Relaxed point defects in Cu2BeSnTe4 (I-4)

Each is one defect in a periodic cell, named by the atoms that it adds and removes. Nearby atoms may have rearranged, and its site needn't be the most stable one. Unless it was free, the lattice is the bulk crystal's, which may come from another functional.

One Cu vacancy (Be6Cu11Sn6Te24, charge -1), loosely relaxed in r2SCAN:
47
Lattice="3.0107 -9.032 -5.9716 3.0107 9.032 -5.9716 9.032 -3.0107 5.9716" pbc="T T T"
Cu 6.057 -2.975 -9.018
Sn 9.015 -0.056 -8.988
Te 7.38 -4.445 -7.35
Te 4.651 -1.554 -7.355
Te 7.378 1.548 -7.362
Te 4.67 4.441 -7.356
Te 10.696 -1.557 -7.323
Be 6.026 -6.024 -6.011
Cu 3.01 -3.009 -5.968
Cu 9.037 -3.018 -5.972
Be 6.016 0 -5.989
Cu 3.015 3.008 -5.971
Cu 9.031 2.994 -5.981
Be 12.065 -0.004 -5.936
Be 6.014 5.993 -5.933
Te 13.609 -1.427 -4.694
Te 4.47 7.413 -4.693
Te 7.564 -7.383 -4.606
Te 4.476 -4.665 -4.627
Te 10.488 -4.665 -4.61
Te 7.572 -1.362 -4.624
Te 4.462 1.346 -4.613
Te 10.489 1.359 -4.619
Te 7.599 4.639 -4.605
Cu 2.972 -6.054 -3.055
Cu 9.03 -6.021 -2.991
Sn 6.009 -3.004 -2.987
Sn 12.054 -2.965 -3.022
Cu 9.029 0.001 -2.99
Sn 6.014 3.008 -2.989
Cu 2.981 0.048 -2.944
Sn 11.995 3.018 -2.946
Cu 9.067 5.971 -2.941
Te 10.393 -7.472 -1.36
Te 7.671 -4.565 -1.357
Te 7.655 1.443 -1.355
Te 4.359 -1.461 -1.339
Te 10.385 -1.46 -1.35
Te 1.604 1.449 -1.286
Te 10.441 4.573 -1.276
Be 9.03 -3.014 0.024
Cu 6.012 -0.01 0.019
Be 9.029 3.018 -0.029
Te 10.58 1.648 1.347
Te 10.579 -4.378 1.385
Te 7.482 -1.655 1.384
Sn 9.076 -0.01 3.013

One Be vacancy (Be5Cu12Sn6Te24, charge -2), relaxed in r2SCAN:
47
Lattice="3.0107 -9.032 -5.9716 3.0107 9.032 -5.9716 9.032 -3.0107 5.9716" pbc="T T T"
Cu 6.027 0.001 -11.931
Cu 5.932 -2.979 -8.942
Te 7.357 -4.407 -7.309
Te 4.656 -1.496 -7.302
Te 10.672 -1.539 -7.346
Te 7.374 1.5 -7.284
Te 4.666 4.462 -7.308
Be 6.027 -5.991 -5.963
Be 12.042 -0.029 -5.952
Cu 9.009 2.982 -6.014
Cu 9.007 -2.947 -5.917
Cu 3.014 2.992 -5.911
Te 7.606 -7.386 -4.66
Te 10.459 -4.661 -4.658
Te 4.511 1.353 -4.665
Te 4.473 -4.653 -4.596
Te 13.593 -1.374 -4.576
Te 7.513 -1.338 -4.64
Te 10.483 1.346 -4.612
Te 7.57 4.641 -4.602
Te 4.481 7.39 -4.59
Sn 6.003 -8.937 -2.965
Cu 9.036 -6.026 -2.994
Sn 12.041 -3.09 -2.965
Sn 6.113 -3.003 -3.009
Cu 9.021 -0.074 -3.018
Cu 3.036 0.063 -3.03
Sn 5.907 3.013 -3.007
Cu 3.078 -6.039 -2.943
Te 10.385 -7.501 -1.351
Te 4.384 -1.474 -1.388
Te 10.404 -1.461 -1.36
Te 1.661 1.459 -1.353
Te 7.663 1.475 -1.42
Te 10.4 4.563 -1.354
Te 7.693 -4.593 -1.326
Cu 12.073 -6.03 -0.074
Cu 6.046 -0.013 -0.053
Be 3.026 -2.998 0.017
Be 9.06 -3.019 0
Be 9 3.007 -0.019
Te 7.486 -1.658 1.346
Te 10.564 1.658 1.334
Te 10.619 -4.385 1.351
Sn 9.049 -6.031 2.98
Cu 6.02 -3.008 2.984
Sn 9.04 0.001 2.983

One Be vacancy (Be5Cu12Sn6Te24, charge -1, atomic moments summing to 0.8 μB), relaxed in r2SCAN:
47
Lattice="3.0107 -9.032 -5.9716 3.0107 9.032 -5.9716 9.032 -3.0107 5.9716" pbc="T T T"
Cu 5.938 -2.978 -8.928
Te 7.362 -4.417 -7.313
Te 4.65 -1.505 -7.288
Te 10.664 -1.539 -7.348
Te 7.369 1.498 -7.274
Te 4.669 4.461 -7.313
Cu 3.023 -9.027 -5.953
Be 6.029 -5.995 -5.973
Be 12.042 -0.029 -5.966
Cu 9.019 -2.961 -5.936
Cu 3.009 3.004 -5.943
Te 7.605 -7.38 -4.654
Te 4.489 1.352 -4.663
Te 4.468 -4.657 -4.6
Te 10.457 -4.667 -4.649
Te 13.596 -1.37 -4.578
Te 7.543 -1.343 -4.628
Te 10.483 1.348 -4.614
Te 7.575 4.64 -4.604
Te 4.474 7.388 -4.582
Sn 5.996 -8.935 -2.973
Cu 9.036 -6.023 -2.991
Sn 12.056 -3.091 -2.979
Sn 6.094 -2.998 -3.008
Cu 9.029 -0.063 -3.012
Cu 3.041 0.066 -3.021
Sn 5.926 3.006 -3.015
Cu 9.028 6.022 -2.986
Cu 3.079 -6.039 -2.944
Te 4.376 -1.463 -1.378
Te 10.411 -1.47 -1.363
Te 1.657 1.458 -1.353
Te 7.667 1.462 -1.406
Te 10.382 -7.494 -1.35
Te 7.69 -4.591 -1.334
Te 10.401 4.576 -1.349
Cu 6.004 -6.049 -0.051
Cu 12.066 -6.031 -0.063
Be 3.022 -2.999 0.014
Be 9.055 -3.021 -0.009
Cu 6.042 -0.013 -0.036
Be 9.007 3.012 -0.033
Te 7.478 -1.665 1.348
Te 10.573 1.664 1.344
Te 10.617 -4.385 1.356
Sn 9.041 -6.026 2.978
Sn 9.033 0 2.978

One Sn vacancy (Be6Cu12Sn5Te24, charge -4), relaxed in r2SCAN:
47
Lattice="3.0107 -9.032 -5.9716 3.0107 9.032 -5.9716 9.032 -3.0107 5.9716" pbc="T T T"
Cu 6.126 -3.102 -8.936
Cu 5.984 2.996 -8.903
Te 7.484 -4.628 -7.411
Te 4.724 -1.606 -7.363
Te 10.65 -1.586 -7.321
Te 7.375 1.555 -7.273
Te 4.641 4.482 -7.285
Be 6.048 -5.884 -6.024
Cu 8.929 -3.073 -5.99
Cu 3.014 -2.994 -5.976
Be 12.017 -0.025 -5.963
Be 5.906 0.029 -5.899
Cu 3.049 2.901 -5.94
Cu 8.99 3.095 -5.92
Te 7.576 -7.388 -4.677
Te 10.52 -4.686 -4.668
Te 4.42 -4.679 -4.572
Te 7.559 -1.352 -4.618
Te 13.568 -1.403 -4.58
Te 10.482 1.36 -4.628
Te 4.504 7.372 -4.624
Te 4.655 1.508 -4.531
Te 7.424 4.546 -4.513
Cu 3.116 0.124 -3.06
Sn 6.016 -8.996 -2.983
Cu 9.039 -6.024 -3.037
Sn 6.003 -2.979 -2.985
Cu 8.929 0.098 -2.966
Cu 8.956 5.944 -3.022
Sn 12.002 -3.071 -2.917
Te 7.576 1.625 -1.473
Te 10.389 -7.496 -1.367
Te 7.68 -4.574 -1.381
Te 4.365 -1.404 -1.371
Te 10.342 -1.409 -1.393
Te 1.653 1.479 -1.358
Te 10.394 4.531 -1.365
Cu 6.132 0.041 -0.078
Be 9.036 2.85 -0.064
Be 9.02 -2.981 -0.011
Cu 0.009 -0.015 -0.012
Be 3.151 -3.046 0.058
Te 10.63 -4.284 1.345
Te 10.659 1.63 1.35
Te 7.428 -1.69 1.376
Sn 9.056 -0.008 2.926
Sn 9.07 -6.005 2.95

One Sn vacancy (Be6Cu12Sn5Te24, charge -2, atomic moments summing to 1.4 μB), relaxed in r2SCAN:
47
Lattice="3.0107 -9.032 -5.9716 3.0107 9.032 -5.9716 9.032 -3.0107 5.9716" pbc="T T T"
Cu 6.093 -3.095 -8.945
Cu 6.003 3.005 -8.938
Te 7.477 -4.571 -7.41
Te 4.708 -1.613 -7.348
Te 10.653 -1.578 -7.327
Te 7.373 1.558 -7.293
Te 4.647 4.466 -7.304
Be 6.073 -5.927 -6.026
Cu 8.936 -3.056 -5.984
Cu 3.016 -3.009 -5.967
Be 12.03 -0.021 -5.979
Be 5.94 0.018 -5.923
Cu 3.048 2.933 -5.911
Cu 8.999 3.079 -5.923
Be 6.113 5.971 -5.92
Te 7.584 -7.395 -4.654
Te 4.455 -4.677 -4.597
Te 10.495 -4.671 -4.645
Te 13.583 -1.392 -4.602
Te 7.568 -1.346 -4.602
Te 10.488 1.365 -4.627
Te 4.483 7.371 -4.626
Te 4.655 1.493 -4.539
Te 7.445 4.543 -4.526
Cu 3.134 0.122 -3.051
Sn 6.009 -9.003 -2.989
Cu 9.032 -6.026 -3.013
Sn 6.01 -2.997 -2.981
Sn 12.024 -3.048 -2.952
Cu 8.946 5.947 -3.038
Cu 8.971 0.083 -2.95
Te 7.555 1.587 -1.464
Te 10.395 -7.488 -1.365
Te 7.675 -4.574 -1.36
Te 4.369 -1.437 -1.355
Te 10.366 -1.408 -1.358
Te 1.664 1.47 -1.366
Te 10.386 4.555 -1.372
Cu 6.104 0.026 -0.071
Be 8.995 2.912 -0.075
Be 9.021 -2.988 -0.002
Cu 0.013 -0.011 -0.017
Te 10.611 1.639 1.335
Te 10.634 -4.313 1.361
Te 7.422 -1.677 1.362
Sn 9.045 -0.011 2.949
Sn 9.061 -6.007 2.963

One Sn vacancy (Be6Cu12Sn5Te24, charge -3, atomic moments summing to 0.7 μB), relaxed in r2SCAN:
47
Lattice="3.0107 -9.032 -5.9716 3.0107 9.032 -5.9716 9.032 -3.0107 5.9716" pbc="T T T"
Cu 6.11 -3.106 -8.947
Sn 9.008 0.03 -8.949
Cu 6.001 3.006 -8.931
Te 7.49 -4.6 -7.401
Te 4.708 -1.619 -7.366
Te 10.649 -1.583 -7.327
Te 7.368 1.563 -7.28
Te 4.659 4.486 -7.304
Be 6.071 -5.921 -6.017
Cu 8.929 -3.056 -5.984
Cu 3.013 -3.002 -5.968
Be 12.016 -0.018 -5.975
Cu 3.074 2.917 -5.953
Be 5.896 0.031 -5.925
Cu 8.983 3.102 -5.926
Te 7.581 -7.406 -4.65
Te 10.503 -4.672 -4.653
Te 4.451 -4.672 -4.589
Te 13.576 -1.391 -4.597
Te 7.545 -1.341 -4.624
Te 10.477 1.372 -4.633
Te 4.498 7.363 -4.629
Te 4.649 1.498 -4.528
Te 7.413 4.529 -4.499
Cu 9.036 -6.026 -3.022
Sn 6.008 -2.985 -2.978
Cu 3.125 0.119 -3.047
Cu 8.933 0.097 -2.976
Cu 8.948 5.934 -3.027
Sn 12.011 -3.046 -2.943
Te 10.394 -7.493 -1.367
Te 7.681 -4.573 -1.376
Te 4.371 -1.413 -1.366
Te 10.345 -1.389 -1.384
Te 1.662 1.474 -1.358
Te 7.556 1.591 -1.437
Te 10.389 4.54 -1.365
Be 9.015 2.892 -0.061
Be 9.025 -2.983 -0.014
Cu 0.013 -0.015 -0.013
Cu 6.127 0.013 -0.045
Be 3.158 -3.054 0.053
Te 10.645 1.62 1.331
Te 10.638 -4.289 1.351
Te 7.436 -1.704 1.388
Sn 9.055 -0.013 2.937
Sn 9.066 -6.002 2.95

One Sn vacancy (Be6Cu12Sn5Te24, charge -1, atomic moments summing to 0.7 μB), relaxed in r2SCAN:
47
Lattice="3.0107 -9.032 -5.9716 3.0107 9.032 -5.9716 9.032 -3.0107 5.9716" pbc="T T T"
Cu 6.09 -3.093 -8.942
Cu 6.011 3.009 -8.936
Te 7.486 -4.559 -7.401
Te 4.697 -1.622 -7.35
Te 10.647 -1.579 -7.32
Te 7.374 1.559 -7.294
Te 4.649 4.471 -7.313
Be 6.079 -5.935 -6.032
Cu 3.016 -3.008 -5.964
Cu 8.933 -3.047 -5.978
Be 5.939 0.015 -5.955
Be 12.031 -0.02 -5.987
Cu 3.063 2.937 -5.922
Cu 8.999 3.079 -5.924
Te 7.588 -7.394 -4.647
Te 4.452 -4.677 -4.603
Te 10.484 -4.67 -4.634
Te 13.592 -1.381 -4.602
Te 7.565 -1.331 -4.601
Te 10.483 1.367 -4.624
Te 4.476 7.361 -4.622
Te 4.655 1.482 -4.541
Te 7.445 4.542 -4.523
Sn 6.005 -9.008 -2.991
Cu 9.031 -6.03 -3.004
Sn 6.007 -2.999 -2.988
Sn 12.032 -3.039 -2.967
Cu 3.133 0.125 -3.042
Cu 8.983 0.077 -2.953
Cu 8.939 5.945 -3.027
Te 7.553 1.568 -1.454
Te 10.396 -7.486 -1.359
Te 7.667 -4.58 -1.361
Te 4.378 -1.43 -1.351
Te 10.373 -1.402 -1.352
Te 1.66 1.465 -1.361
Te 10.386 4.555 -1.365
Cu 6.113 0.029 -0.053
Be 8.989 2.92 -0.079
Be 3.103 -3.059 0.031
Be 9.016 -2.989 -0.016
Cu 0.013 -0.012 -0.011
Te 10.617 1.628 1.336
Te 10.637 -4.308 1.355
Te 7.412 -1.692 1.367
Sn 9.06 -5.998 2.956
Sn 9.038 -0.013 2.95

One interstitial Te atom (Be6Cu12Sn6Te25, charge -2), loosely relaxed in r2SCAN:
49
Lattice="3.0107 -9.032 -5.9716 3.0107 9.032 -5.9716 9.032 -3.0107 5.9716" pbc="T T T"
Cu 5.984 0.017 -11.871
Sn 8.971 0.083 -8.868
Cu 6.006 -2.972 -8.839
Te 7.349 -4.451 -7.255
Te 4.673 4.541 -7.289
Te 4.656 -1.526 -7.232
Te 7.314 1.628 -7.217
Te 10.487 -1.49 -7.073
Be 5.851 -5.901 -5.947
Be 6 0.019 -5.853
Cu 3.012 3.099 -5.937
Cu 8.913 -3.069 -5.761
Cu 3.06 -2.977 -5.847
Be 11.95 0.089 -5.795
Te 7.377 -7.305 -4.677
Te 10.514 -4.722 -4.588
Te 13.603 -1.294 -4.57
Te 4.453 1.429 -4.561
Te 7.714 4.887 -4.606
Te 4.482 -4.542 -4.488
Te 7.496 -1.37 -4.457
Te 4.412 7.427 -4.508
Te 10.396 1.363 -4.41
Cu 9.282 -6.48 -3.131
Sn 12.103 -3.022 -3.008
Cu 2.722 0.243 -3.006
Sn 6.058 3.171 -3.02
Cu 3.011 -5.948 -2.937
Sn 12.007 3.082 -2.915
Cu 8.955 -0.017 -2.821
Sn 6.056 -2.997 -2.621
Te 7.868 -5.019 -1.568
Te 4.04 -1.283 -1.461
Te 10.428 -1.545 -1.352
Te 10.345 4.739 -1.398
Te 7.587 1.522 -1.305
Te 1.448 1.661 -1.26
Te 10.442 -7.537 -1.099
Be 9.122 -3.363 -0.284
Cu 5.787 0.088 -0.072
Cu 6.076 -6.021 0.046
Be 2.981 -2.862 0.035
Be 9.065 3.071 -0.044
Te 7.054 -2.254 0.211
Te 10.563 -4.382 1.362
Te 10.609 1.829 1.356
Sn 9.847 -0.892 1.92
Te 7.112 -0.247 2.429
Cu 6.031 -2.575 3.107

One interstitial Te atom (Be6Cu12Sn6Te25, charge -1, atomic moments summing to 0.7 μB), loosely relaxed in r2SCAN:
49
Lattice="3.0107 -9.032 -5.9716 3.0107 9.032 -5.9716 9.032 -3.0107 5.9716" pbc="T T T"
Cu 6.053 -2.959 -8.853
Sn 8.983 0.061 -8.901
Cu 6.004 3.065 -8.917
Te 7.348 -4.45 -7.253
Te 4.656 -1.515 -7.277
Te 7.325 1.605 -7.258
Te 4.661 4.518 -7.31
Te 10.563 -1.496 -7.164
Be 5.923 -5.94 -5.929
Cu 15.01 -2.995 -5.891
Cu 3.085 -2.948 -5.865
Be 6 0.021 -5.894
Cu 2.999 3.088 -5.937
Cu 8.964 -3.033 -5.84
Be 11.935 0.099 -5.8
Te 7.453 -7.352 -4.672
Te 10.499 -4.696 -4.598
Te 13.582 -1.304 -4.577
Te 4.419 1.374 -4.586
Te 7.575 4.766 -4.551
Te 4.451 -4.611 -4.547
Te 7.525 -1.358 -4.529
Te 10.357 1.39 -4.474
Te 4.43 7.421 -4.544
Cu 9.192 -6.374 -3.068
Sn 12.048 -3 -2.988
Cu 2.742 0.181 -2.961
Sn 5.974 3.061 -2.974
Cu 8.96 -0.004 -2.877
Sn 11.99 3.049 -2.931
Sn 5.99 -3.011 -2.823
Te 7.766 -4.86 -1.559
Te 4.144 -1.355 -1.449
Te 10.362 4.721 -1.392
Te 10.375 -1.501 -1.329
Te 7.622 1.506 -1.306
Te 1.493 1.635 -1.227
Te 10.37 -7.419 -1.046
Be 9.068 -3.274 -0.217
Cu 5.913 0.029 -0.068
Cu 6.011 -5.994 0.015
Be 2.974 -2.931 0.043
Be 9.065 3.081 -0.031
Te 7.031 -2.276 0.57
Te 10.556 -4.387 1.366
Te 10.641 1.852 1.355
Sn 9.913 -0.865 1.977
Te 7.186 -0.083 2.581
Cu 6.13 -2.586 3.016

One interstitial Be atom (Be7Cu12Sn6Te24, charge +2), relaxed in r2SCAN:
49
Lattice="3.0107 -9.032 -5.9716 3.0107 9.032 -5.9716 9.032 -3.0107 5.9716" pbc="T T T"
Cu 6.03 -0.003 -11.932
Cu 6.023 -2.989 -8.967
Sn 8.966 -0.134 -8.83
Te 7.368 -4.45 -7.334
Te 4.695 -1.573 -7.295
Te 10.734 -1.597 -7.281
Te 7.385 1.571 -7.316
Te 4.692 4.454 -7.309
Be 5.961 -5.964 -6.028
Cu 3.009 -3.003 -5.97
Cu 8.976 -2.978 -5.998
Cu 3.036 3.014 -5.957
Be 6.032 0.02 -5.947
Be 12.042 0.004 -5.932
Te 10.52 -4.612 -4.668
Te 7.416 -7.416 -4.595
Te 4.453 -4.654 -4.613
Te 13.613 -1.37 -4.614
Te 7.576 -1.348 -4.594
Te 4.469 1.353 -4.603
Te 10.493 1.361 -4.59
Te 7.623 4.645 -4.62
Te 4.474 7.362 -4.638
Cu 9.08 -6.091 -3.085
Cu 3.017 -6.022 -2.991
Sn 6.049 -3.034 -2.987
Cu 9.115 -0.089 -3
Cu 3.058 -0.018 -2.973
Sn 5.984 3.056 -3.024
Sn 12.107 -2.974 -2.9
Te 10.413 -7.489 -1.371
Te 7.727 -4.618 -1.387
Te 7.694 1.479 -1.361
Te 10.435 4.573 -1.376
Te 4.421 -1.462 -1.331
Te 10.406 -1.456 -1.299
Te 1.676 1.413 -1.344
Cu 6.052 -6.039 -0.008
Be 3.051 -3.023 0.019
Be 9.049 -3.041 0.003
Be 9.11 3.038 -0.006
Cu 6.033 0.032 0.073
Be 6.851 1.921 1.018
Te 10.603 -4.371 1.374
Te 7.487 -1.649 1.378
Te 10.605 1.645 1.365
Sn 9.076 -6.043 2.993
Cu 6.028 -3.015 2.982
Sn 9.089 -0.042 3.017

One interstitial Sn atom (Be6Cu12Sn7Te24, charge +2), loosely relaxed in r2SCAN:
49
Lattice="3.0107 -9.032 -5.9716 3.0107 9.032 -5.9716 9.032 -3.0107 5.9716" pbc="T T T"
Cu 6.017 -0.016 -11.882
Cu 6 -2.994 -8.967
Sn 8.953 -0.058 -8.886
Te 7.355 -4.438 -7.336
Te 4.656 -1.553 -7.339
Te 10.721 -1.539 -7.334
Te 7.36 1.584 -7.314
Te 4.665 4.485 -7.344
Cu 8.966 -2.908 -6.068
Be 5.941 -5.924 -6.012
Cu 3.009 -2.956 -5.953
Be 5.993 0.024 -5.989
Cu 9.005 3.017 -5.961
Be 6.018 6.017 -5.969
Be 12.029 0.003 -5.921
Te 10.484 -4.468 -4.675
Te 7.54 -1.343 -4.66
Te 4.415 1.342 -4.652
Te 7.382 -7.336 -4.598
Te 4.423 -4.636 -4.617
Te 13.611 -1.344 -4.613
Te 10.489 1.392 -4.634
Te 7.571 4.679 -4.621
Te 4.462 7.352 -4.617
Cu 9.087 -0.068 -3.108
Sn 5.923 3.07 -3.079
Cu 3.006 -6.012 -2.982
Sn 6.027 -3.008 -3.029
Cu 3.009 -0.003 -2.999
Cu 9.024 6.015 -2.989
Cu 8.989 -5.927 -2.926
Sn 12.088 -2.941 -2.939
Te 7.708 1.496 -1.593
Te 4.349 -1.495 -1.4
Te 10.366 -1.428 -1.372
Te 10.443 4.607 -1.379
Te 10.428 -7.483 -1.271
Te 7.628 -4.543 -1.331
Te 1.721 1.366 -1.26
Cu 5.963 -0.044 -0.095
Cu 12.063 -0.01 -0.058
Be 9.087 3.067 -0.096
Be 9.055 -3.023 -0.035
Te 10.664 1.622 1.332
Te 10.577 -4.347 1.353
Te 7.499 -1.726 1.359
Sn 7.335 1.55 1.452
Sn 9.048 -6.02 2.965
Sn 9.175 -0.116 3.074

One interstitial Sn atom (Be6Cu12Sn7Te24, charge +1, atomic moments summing to 0.7 μB), relaxed in r2SCAN:
49
Lattice="3.0107 -9.032 -5.9716 3.0107 9.032 -5.9716 9.032 -3.0107 5.9716" pbc="T T T"
Cu 6.005 -0.027 -11.864
Cu 6.004 -3 -8.944
Sn 8.969 -0.044 -8.916
Te 4.691 4.499 -7.377
Te 7.361 -4.448 -7.333
Te 4.645 -1.556 -7.337
Te 10.705 -1.526 -7.339
Te 7.357 1.579 -7.338
Cu 8.97 -2.914 -6.058
Be 5.965 -5.947 -5.999
Be 5.996 0.02 -5.995
Cu 8.998 3.019 -5.975
Cu 2.997 -2.934 -5.923
Be 11.992 0.041 -5.922
Te 10.492 -4.49 -4.678
Te 4.417 1.348 -4.668
Te 7.427 -7.332 -4.595
Te 4.437 -4.632 -4.635
Te 7.539 -1.345 -4.65
Te 13.593 -1.327 -4.632
Te 10.436 1.382 -4.602
Te 7.563 4.684 -4.632
Te 4.455 7.34 -4.598
Sn 5.93 3.063 -3.084
Cu 3.012 -6.009 -3.013
Cu 9 -5.942 -2.963
Sn 6.018 -3.009 -3.011
Sn 12.074 -2.935 -2.955
Cu 9.05 -0.069 -3.047
Cu 3.009 0.006 -3.021
Cu 9.004 6.019 -2.991
Te 7.692 1.513 -1.547
Te 7.634 -4.573 -1.371
Te 4.345 -1.468 -1.41
Te 10.364 -1.442 -1.357
Te 10.431 4.634 -1.394
Te 10.357 -7.427 -1.216
Te 1.787 1.305 -1.186
Be 9.015 -3.043 -0.053
Cu 5.977 -0.026 -0.082
Cu 12.089 -0.003 -0.1
Be 9.117 3.073 -0.088
Be 3.004 -2.997 -0.007
Te 7.438 -1.78 1.292
Te 10.722 1.691 1.254
Te 10.553 -4.323 1.361
Sn 7.416 1.477 1.546
Sn 9.032 -6.011 2.961
Sn 9.227 -0.163 3.093

Te in place of one Cu atom (Be6Cu11Sn6Te25, charge +3), loosely relaxed in r2SCAN:
48
Lattice="3.0107 -9.032 -5.9716 3.0107 9.032 -5.9716 9.032 -3.0107 5.9716" pbc="T T T"
Te 6.011 0.007 -11.91
Cu 5.978 -3.075 -8.916
Te 7.393 -4.468 -7.31
Te 4.672 -1.571 -7.333
Te 10.69 -1.584 -7.33
Te 7.365 1.54 -7.332
Te 4.643 4.462 -7.289
Cu 3.02 -3.006 -5.967
Cu 9.04 -3.008 -5.963
Be 6.034 -0.025 -5.967
Be 6.082 -5.944 -5.837
Te 4.473 1.347 -4.66
Te 7.615 -7.381 -4.606
Te 10.466 -4.674 -4.635
Te 4.46 -4.638 -4.592
Te 7.586 -1.37 -4.629
Te 10.445 1.351 -4.625
Te 7.597 4.611 -4.649
Te 13.347 -1.091 -4.421
Te 4.712 7.08 -4.415
Cu 9.03 -5.995 -2.979
Sn 6.041 -2.996 -2.98
Cu 3.052 -0.024 -3.043
Cu 9.022 -0.009 -2.995
Sn 6.005 2.993 -3.006
Sn 6.084 -8.977 -2.939
Cu 3.032 -5.967 -2.935
Sn 11.953 -3.075 -2.914
Te 10.177 4.354 -1.564
Te 1.894 1.686 -1.544
Te 4.382 -1.433 -1.37
Te 7.657 1.427 -1.387
Te 10.376 -7.429 -1.333
Te 7.677 -4.561 -1.35
Te 10.36 -1.441 -1.339
Be 8.937 -8.965 -0.096
Cu 6.031 -6.042 -0.056
Be 3.119 -3.07 -0.092
Be 9.021 -3.005 0.005
Cu 6.022 -0.005 0.006
Cu 12.027 -0.028 -0.001
Be 8.965 2.926 0.075
Te 10.608 -4.349 1.327
Te 7.456 -1.664 1.344
Te 10.592 1.633 1.339
Sn 9.119 -6.083 2.888
Cu 5.965 -2.999 2.921
Sn 8.939 0.071 2.942

Te in place of one Cu atom (Be6Cu11Sn6Te25, charge +1), loosely relaxed in r2SCAN:
48
Lattice="3.0107 -9.032 -5.9716 3.0107 9.032 -5.9716 9.032 -3.0107 5.9716" pbc="T T T"
Cu 5.917 -3.124 -8.929
Te 4.654 -1.557 -7.36
Te 10.685 -1.486 -7.389
Te 7.468 -4.4 -7.327
Te 7.337 1.565 -7.347
Te 4.574 4.459 -7.304
Cu 3.022 -3.002 -5.969
Cu 9.103 -2.934 -5.997
Be 6.02 -0.005 -5.994
Be 6.171 -5.896 -5.907
Te 3.585 -8.614 -5.441
Te 10.457 -4.673 -4.673
Te 7.58 -1.355 -4.652
Te 4.449 1.336 -4.655
Te 7.62 4.551 -4.664
Te 7.629 -7.394 -4.64
Te 4.486 -4.65 -4.621
Te 10.419 1.36 -4.62
Te 13.311 -1.036 -4.423
Te 4.726 6.952 -4.443
Sn 5.964 -8.977 -3.06
Cu 3.049 -0.084 -3.053
Cu 9.042 -6.016 -3.007
Sn 11.969 -3.052 -2.989
Sn 6.056 -3.005 -3.01
Cu 9.002 -0.015 -2.982
Sn 6.02 2.973 -3.01
Sn 11.946 3.017 -2.968
Cu 8.942 5.969 -2.999
Cu 3.016 -5.91 -2.923
Te 1.97 1.707 -1.556
Te 7.672 -4.589 -1.379
Te 4.357 -1.51 -1.37
Te 10.341 -1.488 -1.357
Te 7.594 1.368 -1.362
Te 10.239 4.476 -1.39
Te 10.394 -7.434 -1.347
Be 8.914 -8.939 -0.097
Cu 6.039 -6.077 -0.062
Be 3.104 -3.173 -0.104
Be 8.946 2.943 -0.064
Be 9.014 -3.046 0.007
Cu 5.99 -0.087 0.014
Cu 11.972 -0.047 0.004
Te 10.516 1.615 1.319
Te 10.55 -4.414 1.364
Te 7.426 -1.737 1.361
Sn 8.924 0.006 2.94

Te in place of one Be atom (Be5Cu12Sn6Te25, charge +2), relaxed in r2SCAN:
48
Lattice="3.0107 -9.032 -5.9716 3.0107 9.032 -5.9716 9.032 -3.0107 5.9716" pbc="T T T"
Cu 6.053 -3.069 -9.044
Te 4.428 -1.815 -7.571
Te 7.637 1.867 -7.605
Te 7.345 -4.431 -7.309
Te 10.678 -1.578 -7.337
Te 4.666 4.481 -7.332
Be 6.033 -6.03 -5.97
Cu 9.091 -3.102 -6.029
Be 12.025 -0.026 -5.969
Cu 15.026 -3.029 -5.946
Te 6.012 0.032 -5.913
Te 7.63 -7.386 -4.685
Te 4.488 -4.617 -4.673
Te 10.477 -4.718 -4.649
Te 13.598 -1.359 -4.631
Te 10.497 1.325 -4.606
Te 7.588 4.657 -4.634
Te 4.463 7.375 -4.635
Te 7.902 -1.642 -4.34
Te 4.12 1.616 -4.341
Sn 6.109 -9.061 -3.079
Cu 2.96 -5.915 -3.086
Sn 11.955 -2.968 -3.076
Cu 9.035 -6.042 -3.013
Sn 12.019 3.01 -2.978
Sn 5.997 -3.082 -2.897
Cu 2.901 -0.045 -2.872
Cu 9.143 0.01 -2.893
Sn 6.056 3.084 -2.928
Te 10.339 -7.514 -1.371
Te 7.694 1.447 -1.375
Te 10.389 4.581 -1.362
Te 7.744 -4.593 -1.332
Te 10.437 -1.477 -1.278
Te 4.374 -1.446 -1.336
Te 1.594 1.467 -1.295
Cu 11.937 -6.071 0.004
Cu 6.115 -5.991 0.049
Be 3.018 -3.011 0.006
Be 9.044 -3.023 0.047
Cu 6.07 -0.017 -0.034
Cu 11.991 0.106 -0.036
Be 9.032 3.023 -0.039
Te 7.473 -1.666 1.346
Te 10.531 1.666 1.334
Te 10.587 -4.388 1.38
Cu 6.021 -3.016 2.971
Sn 9.008 -0.014 2.983

Te in place of one Be atom (Be5Cu12Sn6Te25, charge +1, atomic moments summing to 0.7 μB), loosely relaxed in r2SCAN:
48
Lattice="3.0107 -9.032 -5.9716 3.0107 9.032 -5.9716 9.032 -3.0107 5.9716" pbc="T T T"
Cu 6.093 -3.017 -9.058
Te 4.409 -1.831 -7.575
Te 10.706 -1.547 -7.408
Te 7.436 1.643 -7.433
Te 4.714 4.52 -7.373
Te 7.367 -4.396 -7.319
Cu 9.194 -3.116 -6.116
Be 6.049 -5.995 -5.976
Cu 15.026 -3.026 -5.951
Be 12.025 -0.038 -5.986
Cu 9.045 2.949 -5.984
Te 5.636 -0.427 -5.382
Te 7.627 -7.37 -4.694
Te 4.5 -4.62 -4.658
Te 7.595 4.646 -4.658
Te 10.511 -4.707 -4.643
Te 13.618 -1.338 -4.637
Te 10.499 1.324 -4.611
Te 4.511 7.414 -4.648
Te 8.033 -1.691 -4.378
Te 4.042 1.76 -4.364
Cu 3.043 -5.963 -3.052
Sn 11.993 -2.937 -3.071
Sn 6.055 -8.962 -3.032
Cu 9.01 -6.009 -3.019
Sn 6.036 3.098 -2.953
Sn 6.077 -3.067 -2.93
Cu 2.92 0.012 -2.883
Cu 9.167 0.006 -2.883
Te 10.307 -7.526 -1.402
Te 4.411 -1.422 -1.376
Te 7.703 1.471 -1.399
Te 10.396 4.591 -1.383
Te 7.705 -4.626 -1.298
Te 10.458 -1.469 -1.258
Te 1.587 1.489 -1.277
Cu 11.984 0.233 -0.112
Cu 11.897 -6.128 -0.006
Be 3.056 -2.974 -0.011
Be 9.048 -3.045 0.026
Cu 6.084 0.008 -0.048
Be 9.039 3.04 -0.05
Te 7.499 -1.653 1.32
Te 10.537 1.714 1.341
Te 10.606 -4.376 1.372
Cu 6.037 -3.018 2.921
Sn 9.022 -6.016 2.967
Sn 9.017 -0.004 2.972
